Relaxed surfaces of Mn3In2F8 (C2/m)

Miller indices refer to the conventional cell with roughly a = 14.0 Å, b = 6.6 Å, c = 5.7 Å, beta = 109.4°. A slab's termination, or an adsorbate's site, needn't be the most stable one. Unless it was free, the lattice is the bulk crystal's, which may come from another functional.

A (100) slab with H added as an adsorbate (32 F, 1 H, 8 In and 12 Mn atoms, net moment 9 μB), relaxed in RPBE with the first 36 atoms held:
53
Lattice="5.5272 0 0 0.0101 12.7355 0 0 0 26.4028" pbc="T T F"
In 2.695 0.073 4.536
In 2.7 6.441 4.536
F 4.725 0.077 5.994
F 4.73 6.445 5.994
F 1.807 1.706 6.106
F 1.809 4.814 6.11
F 1.812 8.074 6.106
F 1.814 11.181 6.11
F 4.609 3.263 6.197
F 4.614 9.631 6.197
Mn 0.003 1.591 7.266
Mn 2.767 3.26 7.266
Mn 5.529 4.928 7.269
Mn 0.008 7.959 7.266
Mn 2.772 9.627 7.266
Mn 5.534 11.296 7.269
F 0.925 3.256 8.337
F 0.93 9.624 8.337
F 3.724 1.708 8.424
F 3.727 4.811 8.428
F 3.729 8.076 8.424
F 3.732 11.179 8.428
F 0.798 0.074 8.543
F 0.803 6.442 8.543
In 2.836 0.078 9.997
In 2.841 6.446 9.997
In 0.429 3.106 13.906
In 0.434 9.474 13.906
F 2.468 3.11 15.359
F 2.473 9.478 15.359
F 5.069 1.476 15.479
F 5.071 4.741 15.475
F 5.074 7.844 15.479
F 5.076 11.109 15.475
F 2.345 6.295 15.566
F 2.35 12.663 15.566
Mn 3.231 7.917 16.45
Mn 3.205 1.567 16.62
Mn 3.262 11.032 16.632
Mn 3.409 4.554 16.748
Mn 0.486 12.697 16.677
Mn 0.493 6.228 16.782
H 3.822 6.917 17.482
F 1.469 7.89 17.684
F 3.989 9.352 17.715
F 4.179 12.59 17.735
F 1.433 1.456 17.8
F 1.697 4.751 17.817
F 1.445 11.082 17.788
F 4.083 2.883 17.93
F 4.75 5.434 18.261
In 0.532 9.455 19.287
In 0.453 3.315 19.416

A (100) slab with H added as an adsorbate (32 F, 1 H, 8 In and 12 Mn atoms, net moment 10.9 μB), relaxed in RPBE with the first 36 atoms held:
53
Lattice="5.5272 0 0 0.0101 12.7355 0 0 0 26.4028" pbc="T T F"
In 2.695 0.073 4.536
In 2.7 6.441 4.536
F 4.725 0.077 5.994
F 4.73 6.445 5.994
F 1.807 1.706 6.106
F 1.809 4.814 6.11
F 1.812 8.074 6.106
F 1.814 11.181 6.11
F 4.609 3.263 6.197
F 4.614 9.631 6.197
Mn 0.003 1.591 7.266
Mn 2.767 3.26 7.266
Mn 5.529 4.928 7.269
Mn 0.008 7.959 7.266
Mn 2.772 9.627 7.266
Mn 5.534 11.296 7.269
F 0.925 3.256 8.337
F 0.93 9.624 8.337
F 3.724 1.708 8.424
F 3.727 4.811 8.428
F 3.729 8.076 8.424
F 3.732 11.179 8.428
F 0.798 0.074 8.543
F 0.803 6.442 8.543
In 2.836 0.078 9.997
In 2.841 6.446 9.997
In 0.429 3.106 13.906
In 0.434 9.474 13.906
F 2.468 3.11 15.359
F 2.473 9.478 15.359
F 5.069 1.476 15.479
F 5.071 4.741 15.475
F 5.074 7.844 15.479
F 5.076 11.109 15.475
F 2.345 6.295 15.566
F 2.35 12.663 15.566
Mn 3.303 1.498 16.491
Mn 3.359 11.056 16.488
Mn 3.287 4.63 16.636
Mn 0.539 6.329 16.676
Mn 3.283 7.968 16.72
Mn 0.425 12.624 17.02
H 3.86 12.673 17.203
F 1.744 11.067 17.633
F 1.593 1.495 17.699
F 4.221 6.252 17.724
F 4.086 2.953 17.782
F 1.491 4.695 17.792
F 1.535 7.79 17.796
F 4.161 9.586 17.791
F 5.288 12.248 18.929
In 0.577 3.085 19.342
In 0.357 10.046 19.569

A (100) slab (32 F, 8 In and 12 Mn atoms), relaxed in RPBE with the first 36 atoms held:
52
Lattice="5.5272 0 0 0.0101 12.7355 0 0 0 26.4028" pbc="T T F"
In 2.695 0.073 4.536
In 2.7 6.441 4.536
F 4.725 0.077 5.994
F 4.73 6.445 5.994
F 1.807 1.706 6.106
F 1.809 4.814 6.11
F 1.812 8.074 6.106
F 1.814 11.181 6.11
F 4.609 3.263 6.197
F 4.614 9.631 6.197
Mn 0.003 1.591 7.266
Mn 2.767 3.26 7.266
Mn 5.529 4.928 7.269
Mn 0.008 7.959 7.266
Mn 2.772 9.627 7.266
Mn 5.534 11.296 7.269
F 0.925 3.256 8.337
F 0.93 9.624 8.337
F 3.724 1.708 8.424
F 3.727 4.811 8.428
F 3.729 8.076 8.424
F 3.732 11.179 8.428
F 0.798 0.074 8.543
F 0.803 6.442 8.543
In 2.836 0.078 9.997
In 2.841 6.446 9.997
In 0.429 3.106 13.906
In 0.434 9.474 13.906
F 2.468 3.11 15.359
F 2.473 9.478 15.359
F 5.069 1.476 15.479
F 5.071 4.741 15.475
F 5.074 7.844 15.479
F 5.076 11.109 15.475
F 2.345 6.295 15.566
F 2.35 12.663 15.566
Mn 3.264 1.592 16.64
Mn 3.268 4.625 16.634
Mn 0.504 6.293 16.637
Mn 3.269 7.962 16.638
Mn 3.274 10.99 16.637
Mn 0.51 12.658 16.638
F 4.19 6.292 17.708
F 4.198 12.652 17.716
F 1.458 1.479 17.794
F 1.463 4.742 17.797
F 1.465 7.846 17.797
F 1.469 11.105 17.794
F 4.066 3.109 17.911
F 4.074 9.475 17.913
In 0.574 3.111 19.369
In 0.58 9.475 19.37

A (100) slab (32 F, 8 In and 12 Mn atoms), relaxed in r2SCAN+rVV10+U:
52
Lattice="5.5272 0 0 0.0101 12.7355 0 0 0 26.0291" pbc="T T F"
In 3.221 6.365 7.175
In 3.226 12.733 7.175
F 5.176 -0.001 8.535
F 5.181 6.367 8.535
F 2.306 1.602 8.629
F 2.308 4.76 8.627
F 2.312 7.969 8.629
F 2.313 11.128 8.627
F 5.106 3.182 8.679
F 5.111 9.549 8.679
Mn 0.485 1.537 9.706
Mn 3.256 3.182 9.688
Mn 0.487 4.827 9.705
Mn 0.491 7.904 9.706
Mn 3.261 9.549 9.688
Mn 0.492 11.195 9.705
F 1.416 3.182 10.719
F 1.421 9.55 10.719
F 4.193 1.623 10.78
F 4.194 4.742 10.778
F 4.198 7.991 10.78
F 4.199 11.11 10.778
F 1.291 6.364 10.894
F 1.296 12.732 10.894
In 3.28 6.366 12.252
In 3.286 12.734 12.252
In 5.517 3.185 13.777
In 5.522 9.553 13.777
F 1.979 3.187 15.135
F 1.984 9.555 15.135
F 4.599 1.561 15.25
F 4.604 7.929 15.25
F 1.849 0.002 15.31
F 4.603 4.809 15.252
F 1.854 6.37 15.31
F 4.608 11.177 15.252
Mn 0.01 0.002 16.341
Mn 2.78 1.647 16.323
Mn 2.784 4.725 16.324
Mn 0.015 6.37 16.341
Mn 2.785 8.015 16.323
Mn 2.789 11.092 16.324
F 3.687 0.002 17.35
F 0.959 1.582 17.4
F 0.962 4.791 17.403
F 3.692 6.37 17.35
F 0.964 7.95 17.4
F 0.967 11.159 17.403
F 3.616 3.185 17.494
F 3.622 9.552 17.494
In 0.05 3.186 18.854
In 0.055 9.554 18.854

A (021) slab (64 F, 16 In and 24 Mn atoms), relaxed in r2SCAN+rVV10+U:
104
Lattice="8.0124 0 0 -1.95 21.2917 0 0 0 24.8275" pbc="T T F"
F 4.37 4.685 7.155
F 3.395 15.331 7.155
F 6.386 7.326 7.265
F 5.411 17.972 7.265
F 2.484 1.933 7.394
F 1.509 12.579 7.394
F -0.098 10.257 7.452
F -1.073 20.902 7.452
In 2.163 10.427 7.863
In 1.188 21.073 7.863
In -0.01 1.863 7.961
In -0.985 12.509 7.961
Mn 3.068 3.667 8.282
Mn 5.019 6.245 8.272
Mn 2.093 14.313 8.282
Mn 4.044 16.891 8.272
Mn 6.595 8.986 8.374
Mn 5.62 19.632 8.374
F 4.905 8.1 9.298
F 3.93 18.746 9.298
F 3.332 5.521 9.383
F 2.357 16.167 9.383
F 1.425 3.171 9.502
F 0.45 13.817 9.502
F 7.293 0.07 9.556
F 6.318 10.716 9.556
F 2.198 0.438 9.92
F 4.154 2.962 9.946
F 6.05 5.46 9.915
F -0.174 8.354 9.919
F 1.223 11.083 9.92
F 3.179 13.608 9.946
F 5.075 16.106 9.915
F -1.149 19 9.919
In 0.233 6.075 10.695
In -0.742 16.72 10.695
Mn -0.332 10.148 11.038
Mn -1.307 20.794 11.038
Mn 2.494 2.208 11.063
Mn 4.396 4.793 11.075
Mn 1.519 12.853 11.063
Mn 3.421 15.439 11.075
In 3.965 8.843 11.36
In 2.99 19.489 11.36
F 2.706 4.025 12.098
F 1.731 14.671 12.098
F 0.957 1.286 12.184
F 4.307 6.603 12.15
F 6.165 9.287 12.216
F -0.018 11.932 12.184
F 3.332 17.249 12.15
F 5.19 19.933 12.216
F 3.685 1.386 12.612
F 0.88 9.387 12.643
F 2.71 12.032 12.612
F -0.095 20.033 12.643
F 5.542 4.07 12.677
F 7.143 6.648 12.73
F 4.567 14.716 12.677
F 6.168 17.294 12.73
In 5.884 1.83 13.467
In 4.909 12.476 13.467
Mn 2.169 0.525 13.79
Mn 5.453 5.88 13.752
Mn -0.657 8.466 13.764
Mn 1.194 11.171 13.79
Mn 4.478 16.526 13.752
Mn -1.632 19.111 13.764
In 1.604 4.599 14.133
In 0.629 15.244 14.133
F 2.011 2.319 14.909
F 3.799 5.213 14.912
F 5.696 7.711 14.882
F -0.361 10.236 14.908
F 1.036 12.965 14.909
F 2.824 15.859 14.912
F 4.721 18.357 14.882
F -1.336 20.881 14.908
F 0.412 7.502 15.325
F 2.556 10.603 15.271
F -0.563 18.148 15.325
F 1.581 21.249 15.271
F 6.518 5.152 15.445
F 5.543 15.798 15.445
F 4.944 2.573 15.529
F 3.969 13.219 15.529
Mn 3.254 1.687 16.453
Mn 6.781 7.007 16.545
Mn 2.279 12.333 16.453
Mn 5.806 17.652 16.545
Mn 4.831 4.428 16.555
Mn 3.856 15.074 16.555
In 1.847 8.81 16.866
In 0.872 19.456 16.866
In 7.686 0.246 16.964
In 6.711 10.892 16.964
F 1.935 0.417 17.376
F -0.647 8.74 17.434
F 0.96 11.063 17.376
F -1.622 19.386 17.434
F 3.463 3.347 17.562
F 2.488 13.993 17.562
F 5.479 5.988 17.673
F 4.504 16.634 17.673

A (221) slab (80 F, 20 In and 30 Mn atoms), relaxed in r2SCAN+rVV10+U:
130
Lattice="7.6584 0 0 -1.2382 25.4932 0 0 0 26.7391" pbc="T T F"
In 3.843 9.65 7.347
In 3.224 22.396 7.347
F 2.528 1.639 7.446
F 1.909 14.386 7.446
F 2.559 4.981 7.466
F 1.94 17.728 7.466
F 2.04 11.046 7.683
F 1.42 23.792 7.683
F 2.088 8.219 7.805
F 1.469 20.965 7.805
Mn 2.605 3.312 8.583
Mn 1.986 16.059 8.583
Mn 2.598 0.066 8.682
Mn 1.979 12.813 8.682
Mn 2.227 6.439 8.808
Mn 1.608 19.186 8.808
In 0.492 9.562 9.113
In -0.127 22.308 9.113
F 4.476 0.192 9.642
F 4.456 3.396 9.582
F 4.152 6.644 9.633
F 3.857 12.939 9.642
F 3.837 16.142 9.582
F 3.533 19.391 9.633
In 6.015 5.175 9.712
F 3.787 9.709 9.724
In 5.396 17.922 9.712
F 3.168 22.455 9.724
F 2.255 1.754 10.012
F 1.872 4.725 9.986
F 1.636 14.501 10.012
F 1.252 17.472 9.986
F 1.587 11.466 10.253
F 0.967 24.213 10.253
F 1.639 7.721 10.38
F 1.02 20.467 10.38
Mn 4.12 1.841 11.017
Mn 3.501 14.588 11.017
Mn 3.574 8.094 11.081
Mn 3.552 11.358 11.051
Mn 2.955 20.84 11.081
Mn 2.933 24.104 11.051
F 6.003 2.024 11.896
F 5.475 11.349 11.937
F 5.384 14.771 11.896
F 4.856 24.096 11.937
F 5.777 5.048 12.019
F 5.508 8.233 12.012
F 5.158 17.795 12.019
F 4.889 20.98 12.012
In 0.108 0.334 12.053
In -0.511 13.08 12.053
F 3.762 0.23 12.331
F 3.143 12.976 12.331
In 1.69 4.822 12.38
F 3.28 9.757 12.402
In 1.071 17.568 12.38
F 2.661 22.504 12.402
F 3.51 3.248 12.463
F 3.39 6.534 12.483
F 2.891 15.994 12.463
F 2.771 19.281 12.483
Mn 5.397 3.413 13.352
Mn 5.291 6.628 13.37
Mn 5.186 9.843 13.387
Mn 4.778 16.16 13.352
Mn 4.672 19.375 13.37
Mn 4.567 22.589 13.387
F 7.303 3.498 14.337
F 7.193 6.721 14.256
F 7.073 10.008 14.276
F 6.683 16.245 14.337
F 6.574 19.468 14.256
F 6.454 22.755 14.276
F 7.439 0.279 14.408
In 1.234 8.434 14.359
F 6.82 13.026 14.408
In 0.615 21.181 14.359
In 3.436 0.176 14.686
F 5.074 5.022 14.727
F 4.806 8.208 14.72
In 2.816 12.922 14.686
F 4.455 17.769 14.727
F 4.187 20.954 14.72
F 5.107 1.906 14.802
F 4.579 11.231 14.843
F 4.488 14.653 14.802
F 3.96 23.978 14.843
Mn 7.03 1.898 15.688
Mn 7.009 5.162 15.658
Mn 6.463 11.414 15.722
Mn 6.411 14.645 15.688
Mn 6.389 17.909 15.658
Mn 5.844 24.161 15.722
F 1.286 5.535 16.359
F 0.666 18.282 16.359
F 1.338 1.79 16.486
F 0.719 14.536 16.486
F 0.67 11.502 16.727
F 0.051 24.248 16.727
F 1.053 8.53 16.753
F 0.434 21.277 16.753
F 6.796 3.547 17.015
In 4.567 8.081 17.028
F 6.177 16.294 17.015
In 3.948 20.827 17.028
F 6.726 0.317 17.097
F 6.431 6.612 17.106
F 6.107 13.064 17.097
F 5.812 19.358 17.106
F 6.126 9.86 17.157
F 5.507 22.607 17.157
In 2.432 3.694 17.626
In 1.813 16.441 17.626
Mn 0.697 6.817 17.931
Mn 0.078 19.563 17.931
Mn 0.945 0.443 18.057
Mn 0.326 13.19 18.057
Mn 0.319 9.944 18.156
Mn -0.3 22.69 18.156
F 0.836 5.037 18.934
F 0.217 17.784 18.934
F 0.885 2.21 19.056
F 0.266 14.957 19.056
F 0.365 8.275 19.273
F 0.397 11.616 19.294
F -0.254 21.021 19.273
F -0.222 24.363 19.294
In 6.74 3.606 19.392
In 6.121 16.353 19.392

A (42-1) slab (80 F, 20 In and 30 Mn atoms), relaxed in r2SCAN+rVV10+U:
130
Lattice="13.9808 0 0 6.9216 14.4485 0 0 0 26.3656" pbc="T T F"
In 8.93 4.02 7.435
In 12.391 11.244 7.435
F 15.208 6.914 8.342
F 18.669 14.138 8.342
F 9.138 1.74 8.47
F 6.753 3.394 8.458
F 12.599 8.964 8.47
F 10.214 10.619 8.458
F 5.171 7.114 8.579
F 8.632 14.338 8.579
Mn 11.147 1.563 8.767
F 11.01 3.644 8.755
F 7.83 5.867 8.767
Mn 14.608 8.788 8.767
F 14.471 10.868 8.755
F 11.291 13.091 8.767
Mn 5.841 5.161 8.895
Mn 9.302 12.386 8.895
F 13.298 1.69 8.952
F 3.825 4.872 8.98
Mn 17.127 6.791 8.965
F 16.759 8.914 8.952
F 7.286 12.096 8.98
Mn 20.588 14.015 8.965
In 3.14 1.853 9.305
In 6.601 9.078 9.305
In 7.469 1.868 10.081
In 10.93 9.092 10.081
F 8.824 3.818 10.513
F 12.285 11.043 10.513
Mn 10.926 3.991 10.831
Mn 8.217 5.832 10.808
Mn 14.386 11.216 10.831
Mn 11.678 13.056 10.808
F 11.353 1.897 10.851
F 6.152 5.319 10.948
F 14.813 9.121 10.851
F 9.612 12.543 10.948
Mn 13.515 2.081 11.009
F 13.015 4.131 11.047
F 17.429 7.22 10.989
Mn 16.976 9.305 11.009
F 16.476 11.355 11.047
F 20.89 14.444 10.989
F 4.268 0.634 11.063
F 1.597 2.506 11.052
F 10.345 6.001 11.065
F 7.728 7.859 11.063
F 5.058 9.731 11.052
F 13.805 13.225 11.065
In 14.302 5.975 11.728
In 17.763 13.199 11.728
In 4.475 5.785 12.6
In 7.936 13.009 12.6
F 10.91 4.089 12.968
F 8.365 5.922 12.951
F 14.371 11.313 12.968
F 11.826 13.146 12.951
F 2.256 0.496 13.08
F 13.597 2.137 13.111
F 5.717 7.72 13.08
F 17.057 9.362 13.111
Mn 4.353 0.719 13.183
Mn 1.689 2.525 13.155
Mn 10.478 6.137 13.211
Mn 7.814 7.943 13.183
Mn 5.15 9.749 13.155
Mn 13.939 13.361 13.211
F 6.45 0.942 13.286
F 12.552 6.524 13.254
F 9.911 8.166 13.286
F 16.012 13.749 13.254
F 3.802 2.74 13.414
F 15.238 4.573 13.397
F 7.263 9.964 13.414
F 18.699 11.797 13.397
In 7.693 2.877 13.766
In 11.153 10.102 13.766
In 11.846 2.687 14.637
In 15.307 9.911 14.637
F 4.439 0.803 15.303
F 1.823 2.661 15.301
F 13.133 4.531 15.318
F 10.57 6.155 15.314
F 7.9 8.027 15.303
F 5.284 9.885 15.301
F 16.594 11.755 15.318
F 14.031 13.38 15.314
F 8.719 1.442 15.376
F 6.016 3.343 15.417
Mn 12.633 6.581 15.357
F 12.18 8.666 15.376
F 9.477 10.567 15.417
Mn 16.094 13.805 15.357
Mn 15.223 4.67 15.535
F 14.796 6.765 15.515
Mn 18.683 11.895 15.535
F 18.256 13.99 15.515
Mn 3.95 2.83 15.558
Mn 7.411 10.054 15.558
F 3.343 4.843 15.852
F 6.804 12.068 15.852
In 4.698 6.794 16.285
In 8.159 14.018 16.285
In 9.027 6.809 17.061
In 12.488 14.033 17.061
Mn 9.021 1.871 17.4
F 8.342 3.79 17.386
F 12.85 6.972 17.414
Mn 12.482 9.095 17.4
F 11.803 11.015 17.386
F 16.311 14.196 17.414
Mn 6.326 3.501 17.47
Mn 9.787 10.725 17.47
F 4.338 2.795 17.599
F 15.138 5.018 17.61
Mn 15.001 7.098 17.599
F 7.798 10.019 17.599
F 18.599 12.242 17.61
Mn 18.462 14.323 17.599
F 6.996 1.548 17.786
F 10.457 8.772 17.786
F 5.414 5.267 17.908
F 17.01 6.922 17.896
F 8.875 12.492 17.908
F 20.471 14.146 17.896
F 10.94 1.748 18.023
F 14.401 8.972 18.023
In 3.237 4.642 18.931
In 6.698 11.866 18.931

A (101) slab (80 F, 20 In and 30 Mn atoms), relaxed in r2SCAN+rVV10+U with the first 62 atoms held:
130
Lattice="12.7355 0 0 -6.3595 16.5747 0 0 0 26.9647" pbc="T T F"
F 3.179 0.211 11.007
F 9.547 0.211 11.007
F -0.005 3.014 10.984
F 6.363 3.014 10.984
F -1.57 8.446 10.997
F 1.567 8.444 10.999
F 4.798 8.446 10.997
F 7.935 8.444 10.999
In -0.001 14.437 11.564
In 6.367 14.437 11.564
In -3.182 11.909 12.426
In 3.185 11.909 12.426
F 1.609 1.328 12.99
F 4.746 1.326 12.993
F 7.977 1.328 12.99
F 11.114 1.326 12.993
F 3.181 6.757 13.006
F 9.549 6.757 13.006
F -0.003 9.561 12.982
F 6.365 9.561 12.982
Mn -1.65 8.191 13.092
Mn 1.645 8.191 13.095
Mn 4.718 8.191 13.092
Mn 8.013 8.191 13.095
Mn -3.182 16.479 13.093
Mn 3.185 16.479 13.093
F -0.003 6.822 13.204
F 6.365 6.822 13.204
F -3.187 9.625 13.18
F 3.181 9.625 13.18
F -4.752 15.056 13.194
F -1.615 15.055 13.196
F 1.616 15.056 13.194
F 4.753 15.055 13.196
In 3.177 4.473 13.761
In 9.545 4.473 13.761
In -0.005 1.945 14.623
In 6.363 1.945 14.623
F -1.573 7.938 15.187
F 1.564 7.937 15.189
F 4.795 7.938 15.187
F 7.932 7.937 15.189
F -0.001 13.368 15.203
F 6.367 13.368 15.203
F -3.184 16.171 15.179
F 3.183 16.171 15.179
Mn -0.005 6.515 15.29
Mn 6.363 6.515 15.29
Mn -4.832 14.802 15.289
Mn -1.537 14.802 15.291
Mn 1.536 14.802 15.289
Mn 4.831 14.802 15.291
F -1.574 5.092 15.391
F 1.563 5.091 15.393
F 4.794 5.092 15.391
F 7.931 5.091 15.393
F -3.185 13.432 15.401
F 3.183 13.432 15.401
F -0.001 16.236 15.377
F 6.367 16.236 15.377
In -0.005 11.084 15.957
In 6.363 11.084 15.957
In -0.005 2.944 7.427
In 6.363 2.944 7.427
F -1.493 4.561 8.662
F 1.481 4.559 8.661
F 4.875 4.561 8.662
F 7.849 4.559 8.661
F 1.684 1.94 8.829
F 4.673 1.941 8.831
F 8.052 1.94 8.829
F 11.041 1.941 8.831
Mn 3.179 3.456 8.865
Mn 9.546 3.456 8.865
In -3.186 9.432 9.548
In 3.182 9.432 9.548
In -0.005 5.359 10.318
In 6.362 5.359 10.318
F -1.696 11.046 10.783
F 1.696 11.045 10.784
F 4.672 11.046 10.783
F 8.063 11.045 10.784
F -0.006 0.128 10.874
F 6.362 0.128 10.874
Mn 1.534 1.57 10.888
Mn 4.823 1.571 10.89
Mn 7.902 1.57 10.888
Mn 11.191 1.571 10.89
F 3.178 2.984 10.89
F 9.546 2.984 10.89
Mn 0 9.931 10.946
Mn 6.367 9.931 10.946
In -3.187 8.445 16.881
In 3.18 8.445 16.881
F -0.006 6.209 17.371
F 6.362 6.209 17.371
F -4.779 14.527 17.39
F -1.593 14.526 17.392
F 1.589 14.527 17.39
F 4.774 14.526 17.392
Mn -1.614 4.751 17.455
Mn 1.603 4.752 17.458
Mn 4.753 4.751 17.455
Mn 7.971 4.752 17.458
Mn -3.187 13.146 17.498
Mn 3.181 13.146 17.498
F 3.178 3.515 17.585
F 9.546 3.515 17.585
F 3.178 6.168 17.647
F 9.546 6.168 17.647
F -1.655 11.666 17.559
F 1.647 11.666 17.558
F 4.713 11.666 17.559
F 8.014 11.666 17.558
F -0.006 3.679 18.009
F 6.362 3.679 18.009
In -0.002 15.064 19.048
In 6.366 15.064 19.048
Mn -1.58 11.329 19.62
Mn 1.572 11.329 19.619
Mn 4.788 11.329 19.62
Mn 7.94 11.329 19.619
F -3.188 12.797 19.569
F 3.18 12.797 19.569
F -0.004 10.088 19.712
F 6.364 10.088 19.712
F -0.004 12.74 19.816
F 6.364 12.74 19.816
F -3.188 10.265 20.187
F 3.18 10.265 20.187

A (22-1) slab (64 F, 16 In and 24 Mn atoms), relaxed in r2SCAN+rVV10+U with the first 52 atoms held:
104
Lattice="11.4388 0 0 -2.3308 15.1417 0 0 0 23.7003" pbc="T T F"
F 3.084 1.365 9.847
F 1.919 8.936 9.847
F 5.478 3.305 9.906
In 10.876 3.48 9.89
F 8.031 5.234 9.864
F -0.839 7.068 9.868
F 4.313 10.876 9.906
In 9.71 11.051 9.89
F 6.866 12.805 9.864
F -2.004 14.638 9.868
Mn 3.442 3.343 10.464
Mn 6.025 5.262 10.511
Mn 2.277 10.914 10.464
Mn 4.859 12.833 10.511
Mn 8.607 7.181 10.559
Mn 7.442 14.751 10.559
In 1.174 7.044 11.133
F 6.571 7.219 11.117
In 0.008 14.615 11.133
F 5.406 14.79 11.117
F 10.131 1.588 11.176
F 1.45 3.456 11.155
F 4.018 5.289 11.159
F 8.965 9.159 11.176
F 0.284 11.027 11.155
F 2.853 12.86 11.159
F 3.782 2.926 12.541
F 6.351 4.759 12.545
F 9.109 6.627 12.525
F 2.617 10.496 12.541
F 5.186 12.329 12.545
F 7.943 14.198 12.525
F 1.23 0.996 12.583
In 6.627 1.171 12.568
F 0.064 8.567 12.583
In 5.462 8.742 12.568
Mn 10.632 1.034 13.142
Mn 9.467 8.605 13.142
Mn 1.776 2.953 13.189
Mn 4.359 4.872 13.236
Mn 0.611 10.524 13.189
Mn 3.193 12.442 13.236
F 8.64 1.147 13.833
F -0.23 2.98 13.837
In 8.364 4.735 13.81
F 2.322 4.91 13.794
F 7.475 8.718 13.833
F -1.396 10.551 13.837
In 7.198 12.306 13.81
F 1.157 12.481 13.794
F 4.717 6.85 13.853
F 3.551 14.421 13.853
In 4.435 4.665 6.835
In 3.269 12.236 6.835
F 9.49 5.879 6.958
F 8.325 13.45 6.958
F 1.929 0.128 7.115
F 0.764 7.699 7.115
F 4.474 2.241 7.218
F 6.829 3.876 7.2
F 3.309 9.812 7.218
F 5.663 11.447 7.2
Mn 7.696 5.607 7.807
Mn -1.106 7.507 7.84
Mn 6.531 13.178 7.807
Mn -2.271 15.078 7.84
Mn 2.575 1.86 7.891
Mn 1.409 9.431 7.891
In 6.51 1.838 8.311
In 5.345 9.408 8.311
F 0.488 1.957 8.35
F -0.677 9.528 8.35
F 9.465 0.021 8.49
F 2.828 3.854 8.524
F 5.735 5.889 8.507
F 8.299 7.592 8.49
F 1.662 11.425 8.524
F 4.57 13.46 8.507
F 10.941 0.623 15.21
F 2.066 2.326 15.193
F 4.973 4.361 15.177
F 9.775 8.194 15.21
F 0.9 9.897 15.193
F 3.808 11.932 15.177
F 7.313 6.258 15.35
F 6.147 13.828 15.35
In 1.291 6.377 15.389
In 0.125 13.948 15.389
Mn 5.226 6.355 15.809
Mn 4.061 13.926 15.809
Mn 8.907 0.708 15.86
Mn 0.104 2.608 15.893
Mn 7.742 8.279 15.86
Mn -1.061 10.179 15.893
F 0.972 4.339 16.5
F 3.327 5.973 16.482
F -0.193 11.91 16.501
F 2.161 13.544 16.482
F 7.037 0.516 16.586
F 5.872 8.087 16.586
F 9.75 2.336 16.742
F 8.584 9.907 16.742
In 3.366 3.549 16.865
In 2.201 11.12 16.865

A (20-1) slab (48 F, 12 In and 18 Mn atoms), relaxed in r2SCAN+rVV10+U with the first 36 atoms held:
78
Lattice="8.0124 0 0 -2.9478 11.6852 0 0 0 29.3214" pbc="T T F"
F 2.39 0.719 12.123
F 3.636 3.598 12.125
F 4.922 6.561 12.123
F -1.844 9.44 12.125
F 5.099 1.255 12.245
F 6.554 4.095 12.215
F -0.381 7.098 12.245
F 1.074 9.938 12.215
In 2.686 5.771 12.293
In -2.794 11.614 12.293
Mn 3.507 1.943 13.445
Mn 6.04 7.786 13.445
F 1.915 2.631 14.644
In 6.86 3.958 14.597
F 4.448 8.473 14.644
In 1.38 9.8 14.597
F 2.992 5.634 14.675
F -2.488 11.476 14.675
F 3.379 0.288 14.765
F 4.625 3.167 14.767
F 5.911 6.131 14.765
F -0.855 9.01 14.767
Mn 1.727 0.917 15.921
Mn 3.035 3.941 15.922
Mn 4.259 6.759 15.921
Mn -2.445 9.784 15.922
F 0.137 1.69 17.076
F 1.383 4.569 17.078
F 2.669 7.533 17.076
F 3.916 10.412 17.078
In 5.914 0.9 17.246
F 2.846 2.227 17.198
F 4.302 5.066 17.168
In 0.434 6.743 17.246
F 5.379 8.07 17.198
F -1.178 10.909 17.168
F 5.995 2.734 7.367
In 4.945 4.793 7.362
F -0.846 5.433 7.368
F 0.515 8.577 7.367
In -0.536 10.636 7.362
F 1.686 11.276 7.368
Mn 5.599 1.04 8.425
In 0.307 3.331 8.368
Mn 0.119 6.882 8.425
In 2.84 9.173 8.368
F 4.095 1.691 9.701
F 5.332 4.625 9.686
F -1.385 7.533 9.701
F -0.148 10.467 9.686
F 6.83 2.118 9.788
F 0.175 5.246 9.787
F 1.35 7.96 9.788
F 2.707 11.088 9.787
Mn 5.294 2.958 10.986
Mn 6.524 5.791 10.985
Mn -0.186 8.801 10.986
Mn 1.044 11.633 10.985
Mn 1.247 2.918 18.39
Mn 3.78 8.761 18.39
F -0.392 3.628 19.466
F 2.14 9.47 19.466
F 6.107 0.814 19.64
In 4.539 4.961 19.568
F 0.627 6.657 19.64
In -0.941 10.804 19.568
F 1.085 1.288 19.753
F 2.326 4.151 19.753
F 3.617 7.131 19.753
F 4.858 9.993 19.753
Mn 7.431 1.955 20.86
Mn 0.7 4.911 20.86
Mn 1.951 7.798 20.86
Mn 3.232 10.754 20.86
F 7.156 0.36 22.027
F -0.039 3.476 22.038
F 1.676 6.203 22.027
F 2.493 9.319 22.038

A (110) slab (16 F, 4 In and 6 Mn atoms), relaxed in r2SCAN+rVV10+U:
26
Lattice="5.5272 0 0 2.2618 7.3168 0 0 0 24.77" pbc="T T F"
F 1.133 2.393 7.767
In 2.082 5.912 7.952
F 4.099 6.731 8.481
Mn 2.604 1.282 8.55
F 4.569 0.791 8.79
F 3.518 3.301 8.993
Mn 5.477 2.689 9.409
F 6.523 4.451 10.156
F 1.649 1.748 10.38
Mn 2.704 3.494 10.972
F 4.606 2.663 11.352
In 5.5 6.452 11.397
F 3.495 5.233 11.825
F 2.024 3.088 12.939
In 5.546 1.872 13.366
F 6.437 5.656 13.41
Mn 2.814 4.829 13.792
F 3.869 6.576 14.38
F 4.519 3.873 14.614
Mn 5.567 5.638 15.354
F 2 5.028 15.77
F 4.214 0.221 15.967
Mn 2.914 7.049 16.207
F 1.419 1.601 16.267
In 3.434 2.417 16.808
F 4.384 5.941 16.994
